Relaxed structures: R3m MoS2(0001) on R-3m GeSb2Te4(0001)

13 cells of MoS2(0001) on 7 of GeSb2Te4(0001), with [7-5-20] along [41-50]; the film is strained by −1.6% and −1.6% in the plane and +1.2% along its normal. The learned potential PET-MAD placed the film on the substrate, for up to three pairs of terminations. DFT then relaxed up to 6 Å on each side of the interface, with the rest of the substrate held and the rest of the film rigid, and the same atoms of each slab alone.

The interface (14 Ge, 52 Mo, 104 S, 28 Sb and 56 Te atoms), relaxed in r2SCAN+rVV10:
254
Lattice="-2.1299 11.0674 0 -8.5197 -7.3783 0 0 0 64" pbc="T T F"
Te -8.518 -4.918 7.177
Te -6.388 -1.229 7.177
Te -2.128 -1.229 7.177
Te -8.518 2.46 7.177
Te -4.258 2.46 7.177
Te -6.388 6.149 7.177
Te -2.128 6.149 7.177
Sb -8.514 -2.457 8.876
Sb -4.254 -2.457 8.876
Sb -6.384 1.232 8.876
Sb -2.124 1.232 8.876
Sb -8.514 4.921 8.876
Sb -4.254 4.921 8.876
Sb -2.124 8.61 8.876
Te -8.518 -7.376 10.886
Te -6.388 -3.687 10.886
Te -8.518 0.002 10.886
Te -4.258 0.002 10.886
Te -6.388 3.691 10.886
Te -2.129 3.692 10.886
Te -4.259 7.381 10.886
Ge -8.52 -4.919 12.543
Ge -6.39 -1.23 12.543
Ge -2.13 -1.23 12.543
Ge -8.52 2.459 12.543
Ge -4.26 2.459 12.543
Ge -6.39 6.148 12.543
Ge -2.13 6.149 12.543
Te -8.52 -2.459 14.232
Te -4.26 -2.459 14.232
Te -6.39 1.23 14.232
Te -2.13 1.23 14.232
Te -8.52 4.919 14.232
Te -4.26 4.919 14.232
Te -2.13 8.608 14.232
Sb -6.39 -3.689 16.24
Sb -8.52 0 16.24
Sb -4.26 0 16.24
Sb 0 0 16.24
Sb -6.39 3.689 16.24
Sb -2.13 3.689 16.24
Sb -4.26 7.378 16.24
Te -8.52 -4.919 17.94
Te -6.39 -1.23 17.94
Te -2.13 -1.23 17.94
Te -8.52 2.459 17.94
Te -4.26 2.459 17.94
Te -6.39 6.148 17.94
Te -2.13 6.149 17.94
Te -8.52 -2.459 20.895
Te -4.26 -2.459 20.895
Te -6.39 1.23 20.895
Te -2.13 1.23 20.895
Te -8.52 4.919 20.895
Te -4.26 4.919 20.895
Te -2.13 8.608 20.895
Sb -6.39 -3.689 22.595
Sb -8.52 0 22.595
Sb -4.26 0 22.595
Sb 0 0 22.595
Sb -6.39 3.689 22.595
Sb -2.13 3.689 22.595
Sb -4.26 7.378 22.595
Te -8.52 -4.919 24.604
Te -6.39 -1.23 24.604
Te -2.13 -1.23 24.604
Te -8.52 2.459 24.604
Te -4.26 2.459 24.604
Te -6.39 6.148 24.604
Te -2.13 6.149 24.604
Ge -8.52 -2.459 26.293
Ge -4.26 -2.459 26.293
Ge -6.39 1.23 26.293
Ge -2.13 1.23 26.293
Ge -8.52 4.919 26.293
Ge -4.26 4.919 26.293
Ge -2.13 8.608 26.293
Te -6.393 3.684 27.95
Te -6.39 -3.688 27.959
Te -8.523 -0.004 27.963
Te -4.261 -0.005 27.966
Te -0.008 0 27.96
Te -2.135 3.685 27.964
Te -4.26 7.38 27.963
Sb -8.521 -4.912 29.963
Sb -6.4 -1.229 29.964
Sb -2.128 -1.232 29.961
Sb -8.517 2.46 29.967
Sb -4.266 2.471 29.965
Sb -6.395 6.145 29.964
Sb -2.129 6.149 29.966
Te -4.271 -2.479 31.646
Te -2.133 1.251 31.644
Te -8.528 -2.459 31.663
Te -6.41 1.236 31.661
Te -8.518 4.92 31.664
Te -4.268 4.921 31.664
Te -2.113 8.606 31.656
S -5.848 -4.451 35.065
S -8.968 -4.187 35.06
S -4.042 -1.893 35.11
S -7.149 -1.619 35.064
S -2.252 0.633 35.109
S -5.341 0.922 35.09
S -8.472 1.213 35.06
S -3.553 3.474 35.068
S -6.666 3.767 35.059
S -9.798 4.045 35.073
S -1.759 6.043 35.051
S -4.87 6.338 35.072
S -3.082 8.884 35.093
Mo -7.488 -5.218 36.636
Mo -8.8 -2.38 36.625
Mo -6.997 0.177 36.643
Mo -5.195 2.729 36.645
Mo -8.308 3.012 36.634
Mo -3.394 5.282 36.632
Mo -6.507 5.566 36.636
Mo -1.592 7.836 36.638
Mo -5.687 -2.662 36.653
Mo -0.772 -0.395 36.67
Mo -3.883 -0.109 36.686
Mo -2.081 2.443 36.652
Mo -4.706 8.12 36.669
S -5.852 -4.466 38.211
S -8.956 -4.17 38.206
S -4.056 -1.914 38.244
S -7.172 -1.622 38.209
S -2.239 0.656 38.243
S -5.372 0.941 38.23
S -8.474 1.217 38.207
S -3.557 3.491 38.212
S -6.673 3.77 38.207
S -9.77 4.056 38.216
S -1.753 6.034 38.199
S -4.868 6.309 38.216
S -3.057 8.868 38.231
S -7.326 -3.419 41.333
S -2.41 -1.149 41.333
S -5.523 -0.865 41.333
S -8.636 -0.582 41.333
S -0.608 1.405 41.333
S -3.721 1.689 41.333
S -6.834 1.972 41.333
S -9.947 2.256 41.333
S -1.919 4.243 41.333
S -5.032 4.526 41.333
S -8.145 4.81 41.333
S -3.23 7.08 41.333
S -6.343 7.364 41.333
Mo -5.852 -4.46 42.903
Mo -8.965 -4.176 42.903
Mo -4.05 -1.906 42.903
Mo -7.162 -1.622 42.903
Mo -2.247 0.648 42.903
Mo -5.36 0.932 42.903
Mo -8.473 1.216 42.903
Mo -3.558 3.486 42.903
Mo -6.671 3.77 42.903
Mo -9.784 4.053 42.903
Mo -1.756 6.04 42.903
Mo -4.869 6.324 42.903
Mo -3.067 8.878 42.903
S -7.326 -3.419 44.471
S -2.411 -1.148 44.471
S -5.524 -0.865 44.471
S -8.637 -0.581 44.471
S -0.609 1.406 44.471
S -3.721 1.689 44.471
S -6.834 1.973 44.471
S -9.947 2.257 44.471
S -1.919 4.243 44.471
S -5.032 4.527 44.471
S -8.145 4.811 44.471
S -3.23 7.081 44.471
S -6.343 7.365 44.471
S -7.489 -5.217 47.608
S -5.687 -2.663 47.608
S -8.8 -2.379 47.608
S -0.772 -0.392 47.608
S -3.885 -0.109 47.608
S -6.998 0.175 47.608
S -2.083 2.445 47.608
S -5.196 2.729 47.608
S -8.309 3.013 47.608
S -3.393 5.283 47.608
S -6.506 5.567 47.608
S -1.591 7.837 47.608
S -4.704 8.121 47.608
Mo -7.326 -3.42 49.178
Mo -2.411 -1.149 49.178
Mo -5.524 -0.866 49.178
Mo -8.637 -0.582 49.178
Mo -0.609 1.405 49.178
Mo -3.722 1.689 49.178
Mo -6.835 1.972 49.178
Mo -9.948 2.256 49.178
Mo -1.92 4.243 49.178
Mo -5.033 4.526 49.178
Mo -8.146 4.81 49.178
Mo -3.23 7.08 49.178
Mo -6.343 7.364 49.178
S -7.49 -5.216 50.746
S -5.688 -2.662 50.746
S -8.8 -2.378 50.746
S -0.772 -0.392 50.746
S -3.885 -0.108 50.746
S -6.998 0.176 50.746
S -2.083 2.446 50.746
S -5.196 2.73 50.746
S -8.309 3.014 50.746
S -3.394 5.284 50.746
S -6.507 5.568 50.746
S -1.591 7.838 50.746
S -4.705 8.122 50.746
S -5.854 -4.449 53.781
S -8.967 -4.166 53.781
S -4.052 -1.895 53.781
S -7.165 -1.612 53.781
S -2.249 0.659 53.781
S -5.362 0.943 53.781
S -8.475 1.226 53.781
S -3.56 3.497 53.781
S -6.673 3.78 53.781
S -9.786 4.064 53.781
S -1.758 6.051 53.781
S -4.871 6.334 53.781
S -3.069 8.888 53.781
Mo -7.494 -5.208 55.349
Mo -5.691 -2.654 55.349
Mo -8.804 -2.37 55.349
Mo -0.776 -0.384 55.349
Mo -3.889 -0.1 55.349
Mo -7.002 0.184 55.349
Mo -2.087 2.454 55.349
Mo -5.2 2.738 55.349
Mo -8.313 3.022 55.349
Mo -3.398 5.292 55.349
Mo -6.511 5.576 55.349
Mo -1.595 7.846 55.349
Mo -4.708 8.13 55.349
S -5.854 -4.45 56.917
S -8.967 -4.166 56.917
S -4.052 -1.896 56.917
S -7.165 -1.612 56.917
S -2.25 0.658 56.917
S -5.363 0.942 56.917
S -8.476 1.226 56.917
S -3.561 3.496 56.917
S -6.674 3.78 56.917
S -9.787 4.064 56.917
S -1.758 6.05 56.917
S -4.872 6.334 56.917
S -3.069 8.888 56.917

The strained slab of R3m MoS2(0001) alone (52 Mo and 104 S atoms), relaxed in r2SCAN+rVV10:
156
Lattice="-2.1299 11.0674 0 -8.5197 -7.3783 0 0 0 35.84" pbc="T T F"
S -5.851 -4.459 7.009
S -8.964 -4.175 7.009
S -4.049 -1.905 7.009
S -7.162 -1.621 7.009
S -2.247 0.649 7.009
S -5.36 0.933 7.009
S -8.473 1.217 7.009
S -3.558 3.487 7.009
S -6.671 3.771 7.009
S -9.784 4.055 7.009
S -1.756 6.041 7.009
S -4.869 6.325 7.009
S -3.066 8.879 7.009
Mo -7.489 -5.215 8.58
Mo -5.687 -2.661 8.58
Mo -8.8 -2.377 8.58
Mo -0.772 -0.391 8.58
Mo -3.885 -0.107 8.58
Mo -6.998 0.177 8.581
Mo -2.083 2.447 8.58
Mo -5.196 2.731 8.58
Mo -8.309 3.015 8.58
Mo -3.394 5.285 8.58
Mo -6.507 5.569 8.58
Mo -1.591 7.839 8.58
Mo -4.704 8.123 8.58
S -5.851 -4.459 10.15
S -8.964 -4.175 10.15
S -4.049 -1.904 10.15
S -7.162 -1.621 10.151
S -2.247 0.649 10.15
S -5.36 0.933 10.15
S -8.473 1.217 10.15
S -3.558 3.487 10.15
S -6.671 3.771 10.15
S -9.783 4.055 10.15
S -1.755 6.041 10.15
S -4.868 6.325 10.15
S -3.066 8.879 10.15
S -7.324 -3.413 13.216
S -2.409 -1.143 13.216
S -5.522 -0.859 13.216
S -8.635 -0.575 13.216
S -0.607 1.411 13.216
S -3.72 1.695 13.216
S -6.833 1.979 13.216
S -9.946 2.262 13.216
S -1.918 4.249 13.216
S -5.03 4.533 13.216
S -8.143 4.816 13.216
S -3.228 7.087 13.216
S -6.341 7.37 13.216
Mo -5.85 -4.454 14.785
Mo -8.963 -4.17 14.785
Mo -4.048 -1.9 14.785
Mo -7.161 -1.616 14.785
Mo -2.246 0.654 14.785
Mo -5.359 0.938 14.785
Mo -8.472 1.222 14.785
Mo -3.557 3.492 14.785
Mo -6.67 3.776 14.785
Mo -9.782 4.06 14.785
Mo -1.754 6.046 14.785
Mo -4.867 6.33 14.785
Mo -3.065 8.884 14.785
S -7.324 -3.412 16.353
S -2.409 -1.142 16.353
S -5.522 -0.858 16.353
S -8.635 -0.574 16.353
S -0.607 1.412 16.353
S -3.72 1.696 16.353
S -6.833 1.98 16.353
S -9.946 2.263 16.353
S -1.918 4.25 16.353
S -5.031 4.534 16.353
S -8.144 4.817 16.353
S -3.228 7.088 16.353
S -6.341 7.371 16.353
S -7.488 -5.21 19.491
S -5.686 -2.656 19.491
S -8.799 -2.373 19.491
S -0.771 -0.386 19.491
S -3.884 -0.102 19.491
S -6.997 0.181 19.491
S -2.081 2.452 19.491
S -5.194 2.735 19.491
S -8.307 3.019 19.491
S -3.392 5.29 19.491
S -6.505 5.573 19.491
S -1.59 7.843 19.491
S -4.703 8.127 19.491
Mo -7.325 -3.413 21.06
Mo -2.41 -1.143 21.06
Mo -5.523 -0.859 21.06
Mo -8.636 -0.575 21.06
Mo -0.607 1.411 21.06
Mo -3.72 1.695 21.06
Mo -6.833 1.979 21.06
Mo -9.946 2.262 21.06
Mo -1.918 4.249 21.06
Mo -5.031 4.533 21.06
Mo -8.144 4.816 21.06
Mo -3.229 7.087 21.06
Mo -6.342 7.37 21.06
S -7.488 -5.21 22.628
S -5.686 -2.656 22.628
S -8.799 -2.372 22.628
S -0.771 -0.385 22.628
S -3.884 -0.102 22.628
S -6.997 0.182 22.628
S -2.082 2.452 22.628
S -5.194 2.736 22.628
S -8.307 3.02 22.628
S -3.392 5.29 22.628
S -6.505 5.574 22.628
S -1.59 7.844 22.628
S -4.703 8.128 22.628
S -5.853 -4.443 25.663
S -8.966 -4.159 25.663
S -4.05 -1.889 25.663
S -7.163 -1.605 25.663
S -2.248 0.665 25.663
S -5.361 0.949 25.663
S -8.474 1.233 25.663
S -3.559 3.503 25.663
S -6.672 3.787 25.663
S -9.785 4.07 25.663
S -1.756 6.057 25.663
S -4.87 6.341 25.663
S -3.067 8.895 25.663
Mo -7.492 -5.202 27.231
Mo -5.69 -2.648 27.231
Mo -8.803 -2.364 27.231
Mo -0.775 -0.378 27.231
Mo -3.888 -0.094 27.231
Mo -7.001 0.19 27.231
Mo -2.085 2.46 27.231
Mo -5.198 2.744 27.231
Mo -8.311 3.028 27.231
Mo -3.396 5.298 27.231
Mo -6.509 5.582 27.231
Mo -1.594 7.852 27.231
Mo -4.707 8.136 27.231
S -5.853 -4.444 28.8
S -8.966 -4.16 28.8
S -4.051 -1.89 28.8
S -7.164 -1.606 28.8
S -2.248 0.664 28.8
S -5.362 0.948 28.8
S -8.474 1.232 28.8
S -3.559 3.502 28.8
S -6.672 3.786 28.8
S -9.785 4.07 28.8
S -1.757 6.056 28.8
S -4.87 6.34 28.8
S -3.068 8.894 28.8
